Relaxed structures: P-3m1 Ni2In3(0001) on I4/mmm Gd2BiO2(103)

6 cells of Ni2In3(0001) on 3 of Gd2BiO2(103), with [1-210] along [3-1-1]; the film is strained by +4.4% and −0.1% in the plane and −0.7% along its normal. The learned potential PET-MAD placed the film on the substrate, for up to three pairs of terminations. DFT then relaxed up to 6 Å on each side of the interface, with the rest of the substrate held and the rest of the film rigid, and the same atoms of each slab alone.

The interface (12 Bi, 24 Gd, 54 In, 36 Ni and 24 O atoms), relaxed in r2SCAN+rVV10:
150
Lattice="1.941 8.919 0 -11.6463 0 0 0 0 40.32" pbc="T T F"
O -7.765 3.682 7.06
O -3.883 3.682 7.06
O -0.001 3.682 7.06
Gd -9.711 4.493 7.748
Gd -5.829 4.493 7.748
Gd -1.947 4.493 7.748
Gd -7.767 1.632 7.904
Gd -3.885 1.632 7.904
Gd -0.003 1.632 7.904
Bi -7.779 7.454 7.863
Bi -3.897 7.454 7.863
Bi -0.014 7.454 7.863
O -9.707 2.448 8.534
O -5.825 2.448 8.534
O -1.943 2.448 8.534
O -7.766 1.285 10.04
O -3.883 1.285 10.04
O -0.001 1.285 10.04
Bi -7.762 5.048 10.721
Bi -3.88 5.048 10.721
Bi 0.002 5.048 10.721
Gd -9.707 8.075 10.729
Gd -5.826 8.075 10.729
Gd -1.943 8.075 10.729
Gd -9.708 2.098 10.771
Gd -5.826 2.098 10.771
Gd -1.944 2.098 10.771
O -9.707 0 11.446
O -5.825 0 11.446
O -1.943 0 11.446
O -5.827 7.63 12.927
O -1.931 7.627 12.943
O -9.71 7.644 12.975
Bi -3.867 2.646 13.507
Bi -7.823 2.575 13.588
Gd -5.84 5.506 13.639
Bi 0.061 2.472 13.737
Gd -9.714 5.501 13.681
Gd -1.919 5.48 13.669
Gd -7.751 8.491 13.666
Gd -3.879 8.466 13.674
Gd -0.009 8.495 13.667
O -3.876 6.333 14.388
O -7.785 6.37 14.45
O 0.013 6.368 14.466
O -5.839 5.008 15.817
O -1.958 4.956 15.858
O -9.677 5.059 15.915
Gd -5.759 2.813 16.4
Bi -7.807 0.025 16.468
Gd -9.624 2.921 16.513
Bi -1.842 8.842 16.454
Gd -3.914 5.813 16.591
Gd -0.055 5.774 16.648
Gd -7.719 5.853 16.635
Gd -1.998 2.846 16.682
O -3.944 3.651 17.158
O 0.042 3.587 17.257
O -7.651 3.66 17.295
Bi -8.956 8.78 17.686
In -3.774 0.741 19.239
In -5.913 7.928 19.226
In 0.301 2.49 19.285
In -7.038 3.569 19.39
In -2.614 5.069 19.403
In -10.227 6.44 19.369
Ni -5.205 5.602 20.322
Ni -8.417 8.434 20.349
Ni -6.2 1.181 20.409
Ni -2.027 2.598 20.378
Ni -9.491 4.065 20.45
Ni -0.996 7.073 20.405
In -1.228 0.137 20.988
In -8.753 1.569 20.985
In -4.501 3.132 21.049
In -7.726 6.027 21.083
In -3.51 7.592 21.052
In -0.319 4.639 21.33
Ni -3.75 0.618 21.821
Ni -6.037 8.069 21.818
Ni 0.432 2.137 21.865
Ni -7.024 3.554 21.912
Ni -2.853 5.094 21.93
Ni 1.437 6.603 21.918
In -5.285 5.604 22.933
In -8.509 8.575 22.929
In -6.254 1.12 22.956
In -2.063 2.578 22.956
In -9.457 4.081 22.993
In -1.071 7.131 22.966
In -3.711 0.638 24.48
In -11.152 2.124 24.48
In -6.946 3.611 24.48
In -2.741 5.098 24.48
In -10.181 6.584 24.48
In -5.976 8.07 24.48
Ni -6.194 1.132 25.606
Ni -1.988 2.618 25.606
Ni -9.429 4.105 25.606
Ni -5.223 5.591 25.606
Ni -1.018 7.078 25.606
Ni -8.458 8.564 25.606
In -1.252 0.138 26.334
In -8.692 1.624 26.334
In -4.487 3.111 26.334
In -0.281 4.597 26.334
In -7.722 6.084 26.334
In -3.516 7.57 26.334
Ni -3.748 0.629 27.063
Ni 0.457 2.116 27.063
Ni -6.983 3.602 27.063
Ni -2.778 5.089 27.063
Ni 1.428 6.575 27.063
Ni -6.013 8.062 27.063
In -6.232 1.126 28.19
In -2.026 2.612 28.19
In -9.467 4.099 28.19
In -5.261 5.585 28.19
In -1.056 7.072 28.19
In -8.496 8.559 28.19
In -3.695 0.64 29.713
In -11.136 2.126 29.713
In -6.93 3.613 29.713
In -2.725 5.099 29.713
In -10.165 6.586 29.713
In -5.96 8.072 29.713
Ni -6.176 1.134 30.759
Ni -1.971 2.62 30.759
Ni -9.412 4.107 30.759
Ni -5.206 5.593 30.759
Ni -1 7.08 30.759
Ni -8.441 8.566 30.759
In -1.234 0.139 31.615
In -8.674 1.625 31.615
In -4.469 3.112 31.615
In -0.263 4.598 31.615
In -7.704 6.085 31.615
In -3.498 7.571 31.615
Ni -3.744 0.625 32.283
Ni -11.184 2.111 32.283
Ni -6.979 3.598 32.283
Ni -2.773 5.084 32.283
Ni -10.214 6.571 32.283
Ni -6.008 8.057 32.283
In -6.178 1.14 33.373
In -1.973 2.627 33.373
In -9.413 4.113 33.373
In -5.208 5.599 33.373
In -1.002 7.086 33.373
In -8.443 8.572 33.373

The strained slab of P-3m1 Ni2In3(0001) alone (54 In and 36 Ni atoms), relaxed in r2SCAN+rVV10:
90
Lattice="1.941 8.919 0 -11.6463 0 0 0 0 28" pbc="T T F"
In -3.776 0.67 6.984
In 0.438 2.165 6.984
In -7.004 3.646 6.985
In -2.8 5.127 6.985
In 1.404 6.612 6.984
In -6.038 8.1 6.985
Ni -6.225 1.178 8.014
Ni -2.017 2.668 8.013
Ni -9.46 4.15 8.012
Ni -5.255 5.636 8.013
Ni -1.047 7.127 8.013
Ni -8.488 8.611 8.014
In -1.285 0.176 8.718
In -8.726 1.659 8.724
In -4.521 3.144 8.727
In -0.316 4.635 8.73
In -7.758 6.12 8.728
In -3.552 7.604 8.724
Ni -3.787 0.66 9.581
Ni 0.419 2.152 9.581
Ni -7.023 3.636 9.582
Ni -2.819 5.12 9.582
Ni 1.388 6.612 9.582
Ni -6.051 8.095 9.582
In -6.264 1.163 10.597
In -2.058 2.648 10.597
In -9.499 4.137 10.596
In -5.294 5.623 10.597
In -1.088 7.111 10.597
In -8.53 8.597 10.597
In -3.726 0.675 12.146
In -11.167 2.162 12.146
In -6.961 3.648 12.146
In -2.756 5.135 12.146
In -10.196 6.621 12.146
In -5.99 8.108 12.146
Ni -6.208 1.169 13.273
Ni -2.003 2.656 13.273
Ni -9.444 4.142 13.273
Ni -5.238 5.629 13.273
Ni -1.032 7.115 13.273
Ni -8.473 8.602 13.273
In -1.266 0.175 14.001
In -8.707 1.662 14.001
In -4.501 3.148 14.001
In -0.296 4.635 14.001
In -7.736 6.121 14.001
In -3.531 7.607 14.001
Ni -3.763 0.666 14.729
Ni 0.443 2.153 14.729
Ni -6.998 3.639 14.729
Ni -2.793 5.126 14.729
Ni 1.413 6.612 14.729
Ni -6.027 8.099 14.729
In -6.247 1.163 15.856
In -2.041 2.65 15.856
In -9.482 4.136 15.856
In -5.276 5.623 15.856
In -1.071 7.109 15.856
In -8.511 8.596 15.856
In -3.71 0.677 17.38
In -11.15 2.164 17.38
In -6.945 3.65 17.38
In -2.739 5.137 17.38
In -10.18 6.623 17.38
In -5.974 8.11 17.38
Ni -6.191 1.171 18.425
Ni -1.986 2.658 18.425
Ni -9.426 4.144 18.425
Ni -5.221 5.631 18.425
Ni -1.015 7.117 18.425
Ni -8.456 8.604 18.425
In -1.248 0.176 19.282
In -8.689 1.662 19.282
In -4.484 3.149 19.282
In -0.278 4.635 19.282
In -7.719 6.122 19.282
In -3.513 7.608 19.282
Ni -3.758 0.662 19.95
Ni 0.447 2.148 19.95
Ni -6.993 3.635 19.95
Ni -2.788 5.122 19.95
Ni 1.418 6.608 19.95
Ni -6.023 8.095 19.95
In -6.193 1.177 21.039
In -1.987 2.664 21.039
In -9.428 4.15 21.039
In -5.223 5.637 21.039
In -1.017 7.123 21.039
In -8.458 8.61 21.039
